Relaxed structures from a DFT study of one Hf atom on free-standing graphene with a six-atom hole (one ring) whose 6 rim atoms each carry one H

They can include metastable forms and reference structures, such as a clean host or a free molecule. Learned potentials proposed many of the starting structures, and made any amorphous part.

A slab (C66H6Hf), relaxed in r2SCAN+rVV10:
73
Lattice="14.7285 0 0 -7.3642 12.7552 0 0 0 14" pbc="T T F"
H 1.713 0.905 5.774
H -0.085 1.945 5.766
C 2.417 1.404 6.439
C -0.008 2.805 6.43
C 2.457 2.854 6.405
C 1.228 3.564 6.402
C 3.675 0.702 6.632
C -1.246 3.543 6.62
C 3.688 3.554 6.574
C 1.218 4.98 6.57
C 3.678 4.966 6.628
C 2.446 5.677 6.627
H 13.16 0.919 6.721
C 4.884 1.404 6.699
C 12.216 1.442 6.731
C 4.897 2.839 6.663
C 12.248 2.838 6.699
C 6.12 3.542 6.731
C -1.242 4.941 6.692
C 6.125 4.958 6.742
C -0.006 5.67 6.659
C 4.9 5.67 6.713
C -0.009 7.08 6.729
C 2.445 7.087 6.711
C 1.215 7.792 6.74
H -5.8 11.867 6.746
C -3.682 12.036 6.714
C 6.121 0.699 6.768
C 8.573 0.707 6.803
C 11.038 0.722 6.79
C 7.347 1.411 6.786
C 9.799 1.42 6.794
C 7.349 2.833 6.776
C 9.801 2.833 6.785
C 8.568 3.541 6.79
C 11.022 3.549 6.757
C 8.573 4.959 6.793
C 11.029 4.962 6.775
C -2.471 5.66 6.764
C 7.35 5.663 6.786
C 9.801 5.67 6.799
C -2.467 7.078 6.787
C 4.896 7.083 6.764
C 7.351 7.082 6.81
C 9.806 7.079 6.812
C -3.69 7.787 6.809
C -1.237 7.79 6.777
C 3.67 7.79 6.763
C 6.124 7.787 6.812
C 8.578 7.786 6.825
C -3.686 9.205 6.806
C -1.233 9.2 6.793
C 1.213 9.206 6.783
C 3.666 9.206 6.809
C 8.568 9.202 6.842
C -4.91 9.929 6.807
C -2.462 9.913 6.794
C -0.008 9.913 6.794
C 2.441 9.917 6.805
C 4.885 9.921 6.85
C -4.876 11.31 6.752
C -2.454 11.329 6.767
C -0.006 11.332 6.799
C 2.438 11.331 6.816
C -1.234 12.041 6.78
C 1.211 12.041 6.807
C 3.669 12.03 6.827
C 6.133 9.2 6.854
C 7.353 9.862 6.876
H 7.355 10.938 6.913
C 4.848 11.308 6.862
H 5.779 11.848 6.892
Hf 1.196 2.1 8.234

A slab (C66H6Hf), relaxed in r2SCAN+rVV10:
73
Lattice="14.7285 0 0 -7.3642 12.7552 0 0 0 14" pbc="T T F"
H 7.453 10.832 5.765
H 5.65 11.874 5.768
C 6.139 9.218 6.411
C 4.909 9.927 6.412
C 7.375 9.976 6.435
C 4.948 11.377 6.438
C 4.92 7.105 6.649
C 3.689 7.816 6.65
C 6.148 7.802 6.587
C 3.679 9.228 6.588
C 8.613 9.239 6.631
C 3.691 12.081 6.634
C 11.049 0.747 6.718
H 13.167 0.917 6.739
C 4.922 5.695 6.74
C 2.467 7.112 6.741
C 7.372 7.113 6.676
C 8.609 7.842 6.706
C -4.882 9.944 6.715
C 2.47 9.943 6.677
C 2.483 11.378 6.708
H -5.794 11.864 6.734
C 6.155 0.741 6.834
C 8.6 0.741 6.796
C 7.373 1.45 6.821
C 4.929 1.451 6.85
C 9.821 1.453 6.779
C 12.243 1.473 6.754
C 4.925 2.866 6.84
C 7.375 2.869 6.817
C 9.829 2.869 6.809
C 12.277 2.853 6.821
C 3.701 3.576 6.848
C 6.153 3.576 6.813
C 8.6 3.582 6.813
C 11.052 3.577 6.822
C 1.243 4.996 6.849
C 3.696 4.992 6.798
C 6.151 4.99 6.767
C 8.603 4.992 6.797
C 11.056 4.995 6.829
C -2.44 5.704 6.834
C 0.015 5.701 6.841
C 2.471 5.7 6.799
C 7.376 5.702 6.751
C 9.834 5.705 6.807
C -2.435 7.112 6.821
C 0.016 7.12 6.813
C 9.837 7.123 6.782
C -3.663 7.821 6.795
C -1.207 7.824 6.817
C 1.242 7.825 6.768
C -3.656 9.234 6.777
C -1.202 9.241 6.813
C 1.246 9.241 6.752
C -2.434 9.949 6.808
C 0.018 9.949 6.797
C -4.85 11.341 6.751
C -2.433 11.363 6.821
C 0.02 11.371 6.807
C -3.671 12.061 6.82
C -1.206 12.075 6.829
C 1.245 12.083 6.783
C 3.697 0.752 6.866
C 2.519 1.474 6.912
C 0.013 2.921 6.913
C 2.482 2.862 6.896
C -1.201 3.58 6.868
C 1.234 3.582 6.897
C -1.211 4.996 6.851
H 1.588 0.934 6.953
H 0.011 1.845 6.954
Hf 6.174 10.694 8.235

A slab (C66H6Hf), relaxed in r2SCAN+rVV10:
73
Lattice="14.7285 0 0 -7.3642 12.7552 0 0 0 14" pbc="T T F"
H 1.692 0.893 5.77
H -0.065 1.908 5.771
C 2.418 1.393 6.411
C 0.004 2.788 6.411
C 2.458 2.838 6.358
C 1.236 3.544 6.357
C 3.689 3.536 6.52
C 1.224 4.959 6.521
C 3.675 0.681 6.574
C 4.885 1.382 6.635
C 4.898 2.818 6.605
C 12.252 2.816 6.643
C -1.241 3.52 6.573
C -1.239 4.918 6.636
C 3.68 4.947 6.576
C -0.002 5.647 6.608
C 2.45 5.657 6.577
C -3.681 12.014 6.647
C 6.123 0.677 6.699
C 8.575 0.686 6.74
C 11.04 0.7 6.737
H 13.161 0.895 6.676
C 7.349 1.389 6.719
C 9.801 1.398 6.734
C 12.218 1.419 6.679
C 7.351 2.811 6.711
C 9.803 2.812 6.722
C 6.122 3.519 6.671
C 8.571 3.519 6.725
C 11.025 3.527 6.695
C 6.127 4.937 6.686
C 8.576 4.937 6.731
C 11.032 4.939 6.712
C -2.468 5.638 6.703
C 7.352 5.642 6.728
C 9.804 5.648 6.736
C 4.903 5.65 6.662
C -2.465 7.055 6.725
C -0.006 7.057 6.675
C 2.448 7.067 6.663
C 4.899 7.062 6.717
C -3.687 7.765 6.745
C -1.234 7.768 6.716
C 1.219 7.77 6.688
C 3.673 7.77 6.717
C -3.683 9.183 6.74
C -1.231 9.178 6.729
C 1.216 9.184 6.729
C -4.907 9.907 6.744
C -2.46 9.892 6.726
C -0.006 9.891 6.732
C -4.874 11.287 6.686
C -2.452 11.308 6.698
C -0.004 11.311 6.735
H -5.799 11.842 6.685
C -1.232 12.02 6.711
C 1.214 12.019 6.746
C 7.354 7.06 6.756
C 9.809 7.057 6.75
C 6.127 7.766 6.765
C 8.581 7.764 6.767
C 3.669 9.185 6.764
C 6.136 9.179 6.811
C 8.57 9.18 6.786
C 7.356 9.841 6.83
C 2.444 9.895 6.755
C 4.888 9.9 6.81
C 2.44 11.309 6.763
C 4.851 11.288 6.825
C 3.672 12.009 6.78
H 7.36 10.917 6.873
H 5.781 11.829 6.865
Hf 1.179 2.031 8.229

A slab (C66H6Hf, net moment 2 μB), relaxed in r2SCAN+rVV10:
73
Lattice="14.7285 0 0 -7.3642 12.7552 0 0 0 14" pbc="T T F"
H 5.467 11.614 4.929
C 4.911 11.344 5.841
H 13.161 0.899 5.961
C 3.663 12.056 6.115
C 11.043 0.717 6.224
C 12.248 1.44 6.203
C 4.927 9.918 6.232
C 2.476 11.353 6.317
C 9.827 1.429 6.394
H 0.033 1.82 6.406
C 12.293 2.821 6.358
C 0.031 2.898 6.436
C 11.071 3.546 6.449
C -1.188 3.553 6.413
C 3.696 9.215 6.369
C 6.169 9.22 6.417
C 2.475 9.918 6.356
C 8.608 0.717 6.469
C 9.842 2.842 6.461
C 1.249 3.559 6.496
C 8.615 3.557 6.532
C -1.199 4.97 6.471
C 1.257 4.974 6.502
C 3.711 4.974 6.536
C 11.074 4.965 6.508
C -2.426 5.676 6.506
C 0.028 5.675 6.496
C 2.485 5.681 6.515
C 4.936 5.68 6.532
C 9.851 5.677 6.545
C 0.028 7.095 6.514
C 2.481 7.094 6.491
C 4.935 7.093 6.491
C -1.195 7.799 6.544
C 1.253 7.801 6.488
C 3.704 7.803 6.465
C 6.162 7.793 6.502
C 1.257 9.218 6.456
C 0.028 9.925 6.521
C 0.028 11.347 6.538
C 1.248 12.06 6.458
C 3.714 0.731 6.629
C 6.169 0.719 6.602
H 1.605 0.912 6.573
C 4.944 1.432 6.616
C 7.385 1.428 6.552
C 2.536 1.455 6.59
C 2.497 2.84 6.551
C 4.94 2.847 6.589
C 7.389 2.848 6.558
C 3.716 3.557 6.564
C 6.168 3.557 6.576
C 6.167 4.973 6.559
C 8.619 4.969 6.553
C 7.392 5.68 6.563
C -2.423 7.087 6.551
C 7.389 7.099 6.554
C 9.853 7.094 6.569
C -3.648 7.795 6.586
C 8.623 7.812 6.57
C -3.641 9.21 6.628
C -1.189 9.217 6.569
C 8.615 9.222 6.617
C -2.42 9.926 6.622
C 7.395 9.933 6.603
C -2.418 11.34 6.643
H -5.784 11.819 6.605
C -1.193 12.053 6.604
C -4.863 9.924 6.657
C -4.827 11.313 6.664
C -3.653 12.041 6.66
Hf 6.258 11.409 7.473
H 5.72 10.695 9.071

A slab (C66H6Hf), relaxed in r2SCAN+rVV10:
73
Lattice="14.7285 0 0 -7.3642 12.7552 0 0 0 14" pbc="T T F"
H 12.934 0.916 5.241
H 0.006 1.825 5.704
H 7.338 10.912 5.736
C 0.007 2.872 6.004
C 11.02 0.691 6.105
H 1.586 0.904 6.077
C 2.522 1.443 6.116
C 12.307 1.376 6.081
C 2.482 2.827 6.117
C 12.286 2.831 6.093
C -1.221 3.543 6.077
C 1.229 3.537 6.097
C -1.217 4.962 6.149
C 3.7 9.217 6.145
C 6.146 9.202 6.137
C 4.918 9.936 6.144
C 7.369 9.868 6.062
C 2.449 11.327 6.143
C 3.672 12.04 6.13
C 3.699 0.716 6.156
C 6.151 0.702 6.181
C 8.591 0.699 6.175
C 4.928 1.416 6.176
C 7.372 1.411 6.192
C 9.821 1.409 6.162
C 4.925 2.832 6.188
C 7.375 2.831 6.21
C 9.826 2.828 6.182
C 3.702 3.543 6.169
C 6.156 3.541 6.212
C 8.608 3.536 6.212
C 11.068 3.527 6.159
C 1.238 4.954 6.163
C 3.698 4.96 6.188
C 6.151 4.956 6.221
C 8.602 4.955 6.226
C 11.062 4.954 6.19
C -2.445 5.665 6.184
C 0.011 5.662 6.163
C 2.47 5.665 6.183
C 4.922 5.665 6.209
C 7.38 5.661 6.229
C 9.835 5.664 6.221
C -2.444 7.082 6.195
C 0.013 7.083 6.176
C 2.47 7.081 6.176
C 4.919 7.08 6.2
C 7.375 7.083 6.221
C 9.833 7.079 6.226
C -3.667 7.785 6.201
C -1.214 7.79 6.183
C 1.237 7.789 6.172
C 3.697 7.792 6.168
C 6.147 7.786 6.199
C 8.602 7.79 6.224
C -3.664 9.202 6.178
C -1.212 9.203 6.177
C 1.237 9.205 6.165
C 8.591 9.21 6.16
C -4.884 9.92 6.164
C -2.442 9.913 6.174
C 0.009 9.912 6.166
C 2.461 9.917 6.153
C -4.844 11.302 6.181
C -2.439 11.328 6.165
C 0.004 11.331 6.161
C 4.929 11.358 6.194
H -5.782 11.838 6.218
C -3.666 12.03 6.167
C -1.214 12.041 6.167
C 1.227 12.041 6.155
Hf 6.256 12.698 7.087
H 5.555 12.653 8.759

A slab (C66H6Hf, net moment 2 μB), relaxed in r2SCAN+rVV10:
73
Lattice="14.7285 0 0 -7.3642 12.7552 0 0 0 14" pbc="T T F"
H -5.689 11.659 5.237
H 1.565 0.921 5.689
H 5.769 11.813 5.737
C 2.471 1.447 5.989
H -0.024 1.832 6.025
C 3.665 0.719 6.066
C 11.019 0.735 6.14
C 4.892 1.432 6.139
C 12.196 1.462 6.143
C 2.435 2.837 6.079
C 12.237 2.845 6.136
C -0.025 2.911 6.078
C -1.243 3.566 6.125
C 1.194 3.568 6.093
C 11.016 3.557 6.149
C 8.577 9.205 6.147
C -4.925 9.894 6.112
C 4.882 9.928 6.146
C 4.848 11.32 6.061
C -4.975 11.351 6.079
C 3.667 12.049 6.146
C -3.705 12.06 6.085
C 6.115 0.72 6.173
C 8.562 0.722 6.188
H 13.13 0.917 6.166
C 7.341 1.429 6.186
C 9.788 1.433 6.162
C 4.885 2.845 6.157
C 7.339 2.849 6.18
C 9.792 2.847 6.163
C 3.657 3.554 6.155
C 6.114 3.558 6.178
C 8.562 3.557 6.176
C -1.251 4.981 6.158
C 1.203 4.983 6.155
C 3.658 4.976 6.183
C 6.113 4.971 6.183
C 8.565 4.969 6.175
C 11.021 4.974 6.161
C -2.481 5.683 6.172
C -0.024 5.685 6.174
C 2.433 5.688 6.185
C 4.883 5.685 6.186
C 7.339 5.678 6.181
C 9.796 5.674 6.168
C -2.478 7.095 6.19
C -0.025 7.106 6.204
C 2.43 7.1 6.211
C 4.885 7.102 6.184
C 7.344 7.095 6.175
C 9.8 7.088 6.168
C -3.704 7.795 6.181
C -1.25 7.808 6.204
C 1.202 7.81 6.217
C 3.658 7.805 6.209
C 6.118 7.818 6.166
C 8.571 7.79 6.162
C -3.704 9.215 6.166
C -1.256 9.228 6.206
C 1.199 9.226 6.224
C 3.656 9.222 6.206
C 6.132 9.232 6.163
C -2.478 9.929 6.178
C -0.024 9.933 6.218
C 2.432 9.934 6.218
C 7.358 9.953 6.212
C 2.432 11.35 6.213
C -2.493 11.354 6.151
C -0.026 11.354 6.21
C -1.254 12.062 6.179
C 1.201 12.06 6.213
Hf 7.858 11.78 7.088
H 8.177 11.162 8.763

A slab (C66H6Hf, net moment 2 μB), relaxed in r2SCAN+rVV10:
73
Lattice="14.7285 0 0 -7.3642 12.7552 0 0 0 14" pbc="T T F"
H 14.686 0.056 5.388
Hf 7.791 12.006 6.988
C 8.592 9.169 7.135
C -4.88 9.895 7.134
C 7.377 9.884 7.137
C -4.893 11.304 7.133
C 6.155 0.675 7.177
C 8.599 0.677 7.237
C 4.928 1.389 7.208
C 7.377 1.383 7.192
C 4.923 2.804 7.209
C 7.377 2.806 7.192
C 3.7 3.513 7.245
C 6.154 3.515 7.183
C 8.6 3.514 7.218
C 3.696 4.934 7.212
C 6.152 4.927 7.177
C 8.602 4.927 7.2
C 2.471 5.643 7.234
C 4.92 5.639 7.182
C 7.377 5.633 7.176
C 9.835 5.638 7.217
C 9.836 7.049 7.19
C -2.443 7.053 7.218
C 0.013 7.06 7.219
C 2.47 7.054 7.194
C 4.921 7.053 7.188
C 7.378 7.053 7.173
C -3.667 7.757 7.19
C -1.211 7.765 7.201
C 1.237 7.766 7.195
C 3.694 7.758 7.181
C 6.153 7.763 7.194
C 8.604 7.756 7.169
C -3.663 9.177 7.168
C -1.21 9.179 7.177
C 1.236 9.179 7.188
C 3.689 9.177 7.216
C 6.168 9.179 7.224
C -2.441 9.888 7.172
C 0.013 9.887 7.18
C 2.467 9.889 7.217
C -2.443 11.304 7.19
C 0.013 11.31 7.184
C -3.677 11.998 7.217
C -1.211 12.016 7.185
C 1.236 12.017 7.217
C 3.707 0.685 7.304
C 9.824 1.389 7.312
C 9.83 2.804 7.285
C 11.052 3.515 7.326
C -1.213 4.937 7.325
C 1.241 4.938 7.308
C 11.057 4.934 7.27
C -2.445 5.642 7.271
C 0.014 5.64 7.284
C 4.91 9.883 7.314
C 2.464 11.303 7.255
C 11.05 0.69 7.422
C 2.484 2.801 7.387
C 12.271 2.802 7.422
C -1.206 3.526 7.419
C 1.234 3.526 7.412
C 3.689 12 7.4
C 2.539 1.416 7.49
C 12.228 1.418 7.486
C 0.015 2.87 7.474
C 4.861 11.259 7.504
H 13.158 0.885 7.614
H 0.011 1.798 7.591
H 1.66 0.91 7.895
H 5.739 11.767 7.908
H 14.718 0.015 8.612

A slab (C66H6Hf, net moment 2 μB), relaxed in r2SCAN+rVV10:
73
Lattice="14.7285 0 0 -7.3642 12.7552 0 0 0 14" pbc="T T F"
H 7.427 12.586 5.412
H -0.03 1.911 6.096
C -0.055 2.918 6.518
H 1.531 0.895 6.733
C -1.279 3.561 6.685
C 1.168 3.557 6.7
C 2.455 1.445 6.818
C 12.215 1.419 6.823
C 2.417 2.832 6.767
C 12.208 2.821 6.75
C 10.991 3.543 6.835
C -1.281 4.967 6.845
C 10.992 0.724 6.921
C 9.761 1.42 6.917
C 4.857 2.836 6.919
C 7.312 2.839 6.945
C 9.765 2.835 6.888
C 3.635 3.547 6.868
C 6.088 3.547 6.944
C 8.535 3.547 6.929
C 1.174 4.966 6.861
C 3.632 4.966 6.922
C 10.992 4.965 6.897
C -2.512 5.673 6.924
C -0.053 5.67 6.892
C 2.405 5.673 6.942
Hf 13.844 0 6.991
C 3.63 0.72 6.962
C 6.088 0.708 6.99
C 8.532 0.708 6.968
C 4.86 1.421 6.957
C 7.31 1.415 6.964
C 6.087 4.96 6.973
C 8.536 4.96 6.963
C 4.855 5.672 6.984
C 7.312 5.666 7.01
C 9.769 5.672 6.969
C -2.51 7.084 7.012
C -0.052 7.09 6.983
C 2.404 7.084 7.022
C -1.277 7.795 7.023
C 1.172 7.795 7.026
C -0.053 9.917 7.047
C -0.054 11.34 7.03
C -1.277 12.047 7.023
C 1.168 12.048 7.013
C 3.628 12.03 7.044
C 4.853 7.083 7.065
C 7.312 7.085 7.105
C 9.769 7.083 7.061
C -3.732 7.789 7.082
C 3.627 7.791 7.088
C 6.083 7.788 7.147
C 8.538 7.789 7.147
C -1.276 9.208 7.058
C 1.171 9.209 7.056
C 3.627 9.213 7.143
C -2.507 9.92 7.099
C 2.401 9.921 7.088
C -2.504 11.334 7.073
C 2.397 11.335 7.055
C 4.851 11.336 7.144
C -3.734 12.035 7.097
C -3.729 9.208 7.153
C 4.844 9.934 7.226
C 6.085 9.195 7.306
C 8.532 9.197 7.321
C -4.946 9.923 7.274
C -4.907 11.311 7.253
H -5.827 11.863 7.379
C 7.306 9.836 7.49
H 7.323 10.843 7.911
H 0.03 0.172 8.588

A slab (C66H6), relaxed in r2SCAN+rVV10:
72
Lattice="14.7285 0 0 -7.3642 12.7552 0 0 0 14" pbc="T T F"
H 13.151 0.903 6.944
C 3.683 0.717 7.016
C 6.139 0.702 7.006
C 8.582 0.702 6.992
C 11.038 0.717 6.973
H 1.569 0.903 7.011
C 2.501 1.441 7.008
C 4.911 1.416 7.009
C 7.36 1.41 6.999
C 9.809 1.416 6.983
C 12.219 1.441 6.958
H -0.004 1.812 6.951
C 2.465 2.826 6.995
C 4.908 2.83 7.003
C 7.36 2.833 6.998
C 9.813 2.83 6.984
C 12.256 2.826 6.965
C -0.004 2.888 6.965
C -1.222 3.549 6.967
C 1.214 3.549 6.982
C 3.685 3.541 6.999
C 6.138 3.541 7.002
C 8.582 3.541 6.994
C 11.036 3.541 6.979
C -1.231 4.962 6.981
C 1.223 4.963 6.989
C 3.681 4.96 6.999
C 6.136 4.953 7.004
C 8.584 4.953 7
C 11.04 4.96 6.989
C -2.462 5.668 6.989
C -0.004 5.666 6.988
C 2.454 5.668 6.997
C 4.904 5.665 7.003
C 7.36 5.658 7.006
C 9.817 5.665 7
C -2.461 7.08 7.001
C -0.004 7.087 6.996
C 2.453 7.08 7.001
C 4.902 7.076 7.007
C 7.36 7.078 7.014
C 9.819 7.076 7.011
C -3.684 7.784 7.012
C -1.228 7.791 7.001
C 1.22 7.791 7
C 3.676 7.784 7.005
C 6.133 7.782 7.014
C 8.587 7.782 7.02
C -3.679 9.204 7.022
C -1.226 9.204 7.007
C 1.218 9.204 7.001
C 3.671 9.203 7.005
C 6.142 9.196 7.021
C 8.578 9.196 7.034
C -4.9 9.918 7.035
C -2.457 9.914 7.016
C -0.004 9.912 7.003
C 2.449 9.914 6.999
C 4.891 9.918 7.008
C 7.36 9.857 7.037
C -4.863 11.303 7.042
C -2.453 11.328 7.017
C -0.004 11.335 7.002
C 2.445 11.328 6.993
C 4.855 11.303 6.994
H 5.787 11.841 6.991
C -3.682 12.028 7.027
C -1.226 12.042 7.008
C 1.218 12.042 6.995
C 3.673 12.027 6.985
H 7.36 10.933 7.05
H -5.795 11.842 7.056
